Relaxed surfaces of ZrTiN2 (P4/mmm)

Miller indices refer to the conventional cell with roughly a = 3.1 Å, c = 4.4 Å. A slab's termination, or an adsorbate's site, needn't be the most stable one. Unless it was free, the lattice is the bulk crystal's, which may come from another functional.

A (110) slab with O added as an adsorbate (N16OTi8Zr8), relaxed in r2SCAN with the first 16 atoms held:
33
Lattice="4.4272 4.4422 0 -4.4272 4.4422 0 0 0 21.6634" pbc="T T F"
N 0 2.221 6.186
N 0 6.663 6.186
Zr 0 0 6.302
N -2.214 4.442 6.327
Zr 0 4.442 6.302
N 2.214 4.442 6.327
Ti -2.214 2.221 6.487
Ti 2.214 2.221 6.487
N 0 0 8.401
N 0 4.442 8.401
N -2.214 2.221 8.474
Zr 0 2.221 8.497
N 2.214 2.221 8.474
Zr 0 6.663 8.497
Ti -2.214 4.442 8.571
Ti 2.214 4.442 8.571
Ti -2.214 2.297 10.613
Ti -2.214 6.586 10.613
Zr -4.402 4.442 10.661
N -2.214 4.442 10.698
Zr -0.025 4.442 10.661
N 2.214 4.442 10.727
N 0 2.221 10.793
N 0 6.663 10.793
Ti 2.214 4.441 12.67
N 2.214 2.26 12.812
N 2.214 6.625 12.813
Zr -0.001 2.221 12.904
N 0.057 4.442 12.921
N 4.37 4.442 12.921
Zr 0.001 6.663 12.904
Ti -2.214 4.443 13.243
O -2.214 4.444 14.881

A (110) slab with O added as an adsorbate (N16OTi8Zr8), relaxed in r2SCAN with the first 16 atoms held:
33
Lattice="4.4272 4.4422 0 -4.4272 4.4422 0 0 0 21.6634" pbc="T T F"
N 0 2.221 6.186
N 0 6.663 6.186
Zr 0 0 6.302
N -2.214 4.442 6.327
Zr 0 4.442 6.302
N 2.214 4.442 6.327
Ti -2.214 2.221 6.487
Ti 2.214 2.221 6.487
N 0 0 8.401
N 0 4.442 8.401
N -2.214 2.221 8.474
Zr 0 2.221 8.497
N 2.214 2.221 8.474
Zr 0 6.663 8.497
Ti -2.214 4.442 8.571
Ti 2.214 4.442 8.571
Zr 0 0.039 10.68
Ti -2.133 2.221 10.656
N 0 2.221 10.731
Ti 2.133 2.221 10.656
N -2.214 4.442 10.708
Zr 0 4.402 10.679
N 2.214 4.442 10.708
N 0 6.663 10.803
Ti -2.215 4.443 12.691
Ti 2.215 4.443 12.691
N -2.205 6.664 12.8
N 2.205 6.664 12.8
N 0 4.472 12.9
Zr 0 6.663 12.908
N 0 8.857 12.902
Zr 0 2.224 13.475
O 0 2.228 15.24
